Relaxed structures from a DFT study of Si substituting for Ru at the coincidence interface of RuAl(110) with Ti-terminated TiN(111)

They can include metastable forms and reference structures, such as a clean host or a free molecule. Learned potentials proposed many of the starting structures, and made any amorphous part.

A slab (Al78N63Ru77SiTi84, net moment 14.6 μB), relaxed in r2SCAN with the first 68 atoms held:
303
Lattice="-2.9827 8.4365 0 -17.8964 -4.2182 0 0 0 33.09" pbc="T T F"
N -14.542 -3.151 12.512
N -12.57 -0.913 12.497
N -15.535 -0.338 12.491
N -18.515 0.248 12.505
N -10.617 1.309 12.548
N -13.598 1.882 12.526
N -16.556 2.457 12.535
N -11.647 4.104 12.512
N -14.607 4.693 12.485
N -3.623 5.074 12.537
N -17.485 -2.55 12.551
N -9.612 -1.518 12.564
N -4.587 0.071 12.612
N -7.617 0.705 12.587
N -2.596 2.283 12.603
N -5.631 2.909 12.602
N -19.497 3.048 12.554
N -8.658 3.514 12.564
N -6.622 5.694 12.595
N -9.627 6.313 12.62
N -4.571 7.875 12.579
Ti -11.995 2.434 13.645
Ti -12.896 -2.577 13.671
Ti -15.791 -1.997 13.681
Ti -18.78 -1.41 13.663
Ti -7.98 -0.923 13.706
Ti -10.929 -0.317 13.71
Ti -13.887 0.222 13.735
Ti -16.855 0.752 13.744
Ti -19.837 1.321 13.712
Ti -8.972 1.828 13.741
Ti -14.958 3.036 13.662
Ti -3.946 3.429 13.73
Ti -17.883 3.623 13.701
Ti -20.792 4.231 13.72
Ti -12.997 5.222 13.688
Ti -4.922 6.165 13.694
Ti -7.95 6.827 13.738
Ti -2.849 0.608 13.771
Ti -5.904 1.201 13.764
Ti -7.011 4.033 13.758
Ti -10.038 4.619 13.76
Ru -15.47 -3.628 15.797
Ru -12.335 0.42 15.821
Ru -9.36 0.365 15.821
Ru -15.378 0.53 15.838
Ru -18.414 0.641 15.845
Ru -15.34 4.634 15.788
Ru -6.486 0.363 15.936
Ru -0.652 0.641 15.897
Ru -12.19 4.625 15.875
Ru -6.302 4.822 15.922
Ru -3.452 4.836 15.864
Al -13.932 -1.593 16.047
Ru -3.638 0.549 16
Ru -9.165 4.659 15.965
Al -10.859 -1.746 16.077
Al -17.003 -1.483 16.068
Al -13.752 2.548 16.07
Al -10.732 2.527 16.069
Al -7.798 2.546 16.138
Al -16.845 2.63 16.089
Al -2.088 2.718 16.123
Al -19.919 2.755 16.115
Al -7.808 -1.767 16.24
Al -4.996 2.647 16.172
Al -4.99 6.977 16.248
Al -7.888 6.814 16.363
Ti -17.89 -4.203 6.53
Ti -12.9 -2.585 6.5
Ti -15.892 -1.993 6.507
Ti -18.882 -1.392 6.531
Ti -7.923 -0.964 6.541
Ti -10.908 -0.364 6.515
Ti -13.898 0.226 6.501
Ti -16.889 0.818 6.508
Ti -19.877 1.419 6.528
Ti -8.919 1.845 6.538
Ti -11.9 2.445 6.516
Ti -14.89 3.04 6.504
Ti -17.882 3.633 6.511
Ti -9.914 4.658 6.541
Ti -12.895 5.257 6.517
Ti -4.961 6.248 6.55
Ti -2.974 0.623 6.551
Ti -5.945 1.236 6.554
Ti -3.969 3.437 6.551
Ti -6.941 4.049 6.556
Ti -7.932 6.863 6.556
N -16.224 -3.674 7.629
N -11.242 -2.048 7.623
N -14.23 -1.455 7.616
N -17.218 -0.861 7.63
N -9.254 0.165 7.648
N -12.239 0.762 7.623
N -15.228 1.354 7.615
N -18.214 1.952 7.63
N -10.25 2.979 7.647
N -13.235 3.574 7.622
N -16.222 4.166 7.615
N -11.243 5.792 7.648
N -6.276 -0.438 7.674
N -1.311 1.149 7.656
N -4.291 1.76 7.676
N -7.271 2.373 7.672
N -2.307 3.96 7.653
N -5.289 4.572 7.675
N -8.266 5.185 7.672
N -3.3 6.775 7.656
N -6.281 7.387 7.677
Ti -14.565 -3.139 8.823
Ti -17.542 -2.546 8.846
Ti -9.59 -1.515 8.845
Ti -12.573 -0.921 8.824
Ti -15.559 -0.326 8.828
Ti -18.543 0.272 8.846
Ti -10.586 1.294 8.848
Ti -13.571 1.888 8.825
Ti -16.552 2.482 8.828
Ti -19.532 3.083 8.848
Ti -14.569 4.705 8.827
Ti -4.623 0.087 8.899
Ti -7.605 0.695 8.877
Ti -2.628 2.278 8.875
Ti -5.613 2.891 8.889
Ti -8.599 3.507 8.881
Ti -11.586 4.111 8.85
Ti -3.628 5.095 8.871
Ti -6.613 5.707 8.886
Ti -9.594 6.317 8.874
Ti -4.621 7.908 8.875
N -12.906 -2.599 10.071
N -15.878 -2.01 10.081
N -18.864 -1.41 10.102
N -7.937 -0.977 10.124
N -10.921 -0.377 10.089
N -13.901 0.212 10.071
N -2.961 0.61 10.137
N -16.877 0.803 10.078
N -5.95 1.226 10.148
N -19.859 1.403 10.101
N -8.936 1.835 10.119
N -11.922 2.431 10.083
N -14.906 3.019 10.069
N -3.962 3.416 10.127
N -17.876 3.614 10.081
N -6.954 4.036 10.137
N -20.852 4.217 10.106
N -9.935 4.65 10.119
N -12.913 5.249 10.086
N -4.951 6.236 10.129
N -7.938 6.85 10.146
Ti -16.206 -3.686 11.349
Ti -11.242 -2.051 11.326
Ti -14.215 -1.462 11.312
Ti -17.205 -0.879 11.325
Ti -12.261 0.762 11.333
Ti -15.223 1.345 11.342
Ti -10.279 2.971 11.347
Ti -13.267 3.564 11.31
Ti -16.226 4.158 11.315
Ti -6.28 -0.448 11.389
Ti -9.279 0.17 11.362
Ti -1.287 1.132 11.378
Ti -4.27 1.754 11.418
Ti -18.197 1.917 11.35
Ti -7.277 2.361 11.392
Ti -2.309 3.938 11.36
Ti -5.303 4.562 11.386
Ti -8.296 5.195 11.406
Ti -11.267 5.785 11.373
Ti -3.272 6.752 11.365
Ti -6.266 7.378 11.399
Al -16.869 4.732 18.046
Al -16.901 -3.652 18.089
Ru -9.386 -1.672 18.148
Ru -15.397 -1.578 18.088
Ru -12.378 -1.639 18.082
Ru -18.387 -1.536 18.139
Al -10.867 0.45 18.071
Al -16.88 0.545 18.073
Al -13.861 0.483 18.061
Ru -15.348 2.603 18.097
Ru -12.339 2.56 18.102
Ru -9.368 2.569 18.14
Ru -18.372 2.662 18.114
Al -13.844 4.672 18.06
Al -1.973 4.785 18.101
Al -7.918 0.466 18.152
Al -4.967 0.515 18.222
Al -1.989 0.57 18.173
Ru -6.415 2.607 18.186
Ru -3.459 2.657 18.176
Al -10.842 4.656 18.15
Al -7.853 4.7 18.209
Al -4.912 4.753 18.169
Ru -3.456 6.901 18.186
Ru -9.394 6.783 18.278
Ru -6.407 6.865 18.279
Al -16.861 -1.583 20.242
Al -13.889 -1.607 20.196
Al -10.896 -1.628 20.232
Ru -18.355 0.531 20.223
Ru -15.368 0.508 20.201
Ru -12.379 0.483 20.2
Ru -9.409 0.483 20.235
Al -16.858 2.623 20.218
Al -13.863 2.596 20.217
Al -10.883 2.59 20.245
Ru -18.354 4.74 20.203
Ru -15.367 4.712 20.188
Ru -12.385 4.688 20.221
Al -7.935 -1.628 20.308
Ru -6.433 0.494 20.285
Ru -3.44 0.53 20.295
Ru -0.456 0.541 20.251
Al -19.843 2.642 20.268
Al -7.914 2.6 20.288
Al -4.929 2.624 20.301
Al -1.948 2.642 20.278
Ru -9.393 4.7 20.277
Ru -6.402 4.727 20.294
Ru -3.432 4.751 20.262
Al -7.892 6.832 20.35
Al -4.915 6.857 20.345
Al -16.849 -3.7 22.344
Ru -12.414 -1.616 22.313
Al -16.852 0.509 22.325
Al -13.871 0.506 22.318
Al -10.897 0.491 22.338
Ru -15.364 2.607 22.33
Ru -12.379 2.604 22.344
Al -16.857 4.713 22.315
Al -13.877 4.71 22.319
Ru -18.341 -1.591 22.378
Ru -15.355 -1.601 22.359
Ru -9.416 -1.617 22.367
Al -7.932 0.5 22.371
Al -4.935 0.518 22.39
Al -1.94 0.521 22.38
Ru -18.349 2.619 22.356
Ru -9.413 2.605 22.378
Ru -6.425 2.62 22.399
Ru -3.431 2.628 22.398
Al -10.905 4.715 22.356
Al -7.914 4.719 22.39
Al -4.921 4.736 22.389
Al -1.939 4.735 22.357
Ru -9.389 6.832 22.385
Ru -6.421 6.844 22.446
Ru -3.427 6.848 22.411
Al -10.964 -1.613 24.349
Al -7.869 -1.607 24.383
Ru -18.341 0.504 24.444
Ru -15.357 0.498 24.427
Ru -12.376 0.501 24.435
Al -16.85 2.607 24.438
Al -13.868 2.604 24.438
Ru -18.332 4.723 24.436
Ru -15.359 4.707 24.426
Al -16.836 -1.607 24.485
Al -13.839 -1.61 24.492
Ru -9.411 0.442 24.519
Ru -6.439 0.517 24.477
Ru -3.445 0.516 24.482
Ru -0.443 0.514 24.461
Al -19.824 2.621 24.492
Al -10.903 2.609 24.48
Al -7.93 2.62 24.487
Al -4.931 2.626 24.489
Al -1.94 2.618 24.494
Ru -9.427 4.719 24.471
Ru -6.427 4.734 24.484
Ru -3.427 4.733 24.472
Ru -12.397 4.769 24.497
Al -4.931 6.844 24.536
Al -7.957 6.839 24.554
Al -16.824 -3.716 26.537
Si -9.423 -1.599 26.484
Al -13.844 0.438 26.531
Al -16.851 0.461 26.524
Ru -15.381 2.552 26.535
Al -13.929 4.604 26.526
Al -16.8 4.745 26.526
Al -1.926 4.727 26.548
Ru -18.338 -1.617 26.571
Ru -15.319 -1.623 26.566
Ru -12.141 -1.609 26.58
Al -4.985 0.491 26.565
Al -1.95 0.507 26.556
Al -10.914 0.619 26.553
Al -7.879 0.632 26.558
Ru -18.304 2.615 26.555
Ru -12.432 2.587 26.563
Ru -9.386 2.644 26.587
Ru -3.453 2.619 26.578
Ru -6.408 2.681 26.58
Al -10.911 4.616 26.556
Al -7.955 4.791 26.57
Al -4.915 4.771 26.561
Ru -9.668 6.835 26.616
Ru -6.461 6.856 26.61
Ru -3.418 6.852 26.591
